Relaxed structures: P63/mmc Ho(10-11) on Fm-3m KBr(110)

5 cells of Ho(10-11) on 4 of KBr(110), with [1-543] along [1-1-1]; the film is strained by +3.0% and +2.9% in the plane and −2.1% along its normal. The learned potential PET-MAD placed the film on the substrate, for up to three pairs of terminations. DFT then relaxed up to 6 Å on each side of the interface, with the rest of the substrate held and the rest of the film rigid, and the same atoms of each slab alone.

The interface (Br32Ho50K32), relaxed in r2SCAN+rVV10:
114
Lattice="9.2563 6.5452 0 -9.2563 6.5452 0 0 0 44.8" pbc="T T F"
Br -6.93 6.542 7.211
Br -2.302 6.542 7.211
Br 2.326 6.542 7.211
Br 6.954 6.542 7.211
K -2.32 3.267 7.274
K 2.308 3.267 7.274
K -2.32 9.812 7.274
K 2.308 9.812 7.274
K -9.251 6.546 9.446
K -4.623 6.546 9.446
K 0.005 6.546 9.446
K 4.634 6.546 9.446
Br -4.631 3.275 9.482
Br -0.003 3.275 9.482
Br 4.626 3.275 9.482
Br -0.002 9.82 9.482
K -2.314 3.273 11.808
K 2.314 3.273 11.808
Br -6.942 6.545 11.808
Br -2.314 6.545 11.808
Br 2.314 6.545 11.808
Br 6.942 6.545 11.808
K -2.314 9.818 11.808
K 2.314 9.818 11.808
K 0 0 14.122
Br -4.628 3.273 14.122
Br 0 3.273 14.122
Br 4.628 3.273 14.122
K -4.628 6.545 14.122
K 0 6.545 14.122
K 4.628 6.545 14.122
Br 0 9.818 14.122
K -2.314 3.273 16.436
K 2.314 3.273 16.436
Br -6.942 6.545 16.436
Br -2.314 6.545 16.436
Br 2.314 6.545 16.436
Br 6.942 6.545 16.436
K -2.314 9.818 16.436
K 2.314 9.818 16.436
K 0 0 18.75
Br -4.628 3.273 18.75
Br 0 3.273 18.75
Br 4.628 3.273 18.75
K -4.628 6.545 18.75
K 0 6.545 18.75
K 4.628 6.545 18.75
Br 0 9.818 18.75
Br 2.333 6.534 21.046
Br 6.924 6.533 21.044
K -2.309 3.283 21.076
K 2.328 3.276 21.121
Br -6.947 6.571 21.057
Br -2.31 6.573 21.057
K -2.323 9.821 21.119
K 2.309 9.827 21.079
Br -4.626 3.312 23.333
Br -0.028 3.309 23.405
K -4.63 6.532 23.353
K 0.048 6.561 23.352
K 4.631 6.583 23.373
K 9.208 6.563 23.352
Br 0.026 9.853 23.418
Br 4.641 3.284 23.672
Ho -0.851 3.133 26.23
Ho 0.906 9.678 26.232
Ho 4.655 9.685 26.233
Ho 2.837 3.145 26.262
Ho -2.779 9.693 26.257
Ho -8.242 6.692 27.022
Ho -0.954 6.692 27.029
Ho 2.765 6.689 26.962
Ho 6.546 6.69 26.96
Ho -4.596 6.694 27.096
Ho -6.456 4.613 28.929
Ho -2.742 4.611 28.931
Ho 0.957 4.644 28.907
Ho 4.657 4.654 28.898
Ho -0.898 11.191 28.905
Ho -0.887 1.724 29.375
Ho -6.45 8.292 29.392
Ho -2.747 8.295 29.391
Ho 0.947 8.27 29.377
Ho 4.657 8.257 29.367
Ho -8.301 6.248 31.543
Ho -4.599 6.248 31.543
Ho -0.896 6.248 31.543
Ho 2.806 6.248 31.543
Ho 6.509 6.248 31.543
Ho -2.747 3.25 32.017
Ho 0.956 3.25 32.017
Ho -4.598 9.795 32.017
Ho -0.896 9.795 32.017
Ho 2.807 9.795 32.017
Ho -0.893 1.27 34.298
Ho -6.446 7.815 34.298
Ho -2.744 7.815 34.298
Ho 0.959 7.815 34.298
Ho 4.661 7.815 34.298
Ho -4.596 4.805 34.803
Ho -0.894 4.805 34.803
Ho 2.809 4.805 34.803
Ho 6.511 4.805 34.803
Ho 0.958 11.35 34.803
Ho -2.743 2.779 36.92
Ho 0.959 2.779 36.92
Ho -4.595 9.324 36.92
Ho -0.892 9.324 36.92
Ho 2.811 9.324 36.92
Ho -6.447 6.327 37.368
Ho -2.745 6.327 37.368
Ho 0.958 6.327 37.368
Ho 4.66 6.327 37.368
Ho 8.363 6.327 37.368

The strained slab of P63/mmc Ho(10-11) alone (Ho50), relaxed in r2SCAN+rVV10:
50
Lattice="9.2563 6.5452 0 -9.2563 6.5452 0 0 0 25.6" pbc="T T F"
Ho -0.894 3.095 7.4
Ho 2.808 3.095 7.399
Ho -2.746 9.64 7.4
Ho 0.957 9.64 7.4
Ho 4.659 9.64 7.4
Ho -8.299 6.698 7.816
Ho -4.596 6.698 7.817
Ho -0.894 6.698 7.817
Ho 2.808 6.698 7.817
Ho 6.511 6.698 7.816
Ho -6.448 4.685 9.891
Ho -2.745 4.684 9.892
Ho 0.957 4.685 9.892
Ho 4.66 4.685 9.891
Ho -0.894 11.23 9.891
Ho -0.894 1.659 10.38
Ho -6.448 8.205 10.379
Ho -2.745 8.205 10.38
Ho 0.958 8.205 10.38
Ho 4.66 8.205 10.38
Ho -8.299 6.221 12.563
Ho -4.596 6.221 12.563
Ho -0.894 6.221 12.563
Ho 2.809 6.221 12.563
Ho 6.512 6.221 12.563
Ho -2.744 3.223 13.038
Ho 0.958 3.223 13.038
Ho -4.596 9.769 13.038
Ho -0.893 9.769 13.038
Ho 2.809 9.769 13.038
Ho -0.89 1.243 15.319
Ho -6.444 7.789 15.319
Ho -2.741 7.789 15.319
Ho 0.961 7.789 15.319
Ho 4.664 7.789 15.319
Ho -4.593 4.778 15.823
Ho -0.891 4.778 15.823
Ho 2.812 4.778 15.823
Ho 6.514 4.778 15.823
Ho 0.96 11.324 15.823
Ho -2.741 2.752 17.94
Ho 0.962 2.752 17.94
Ho -4.592 9.297 17.94
Ho -0.889 9.297 17.94
Ho 2.813 9.297 17.94
Ho -6.444 6.301 18.388
Ho -2.742 6.301 18.388
Ho 0.961 6.301 18.388
Ho 4.663 6.301 18.388
Ho 8.366 6.301 18.388
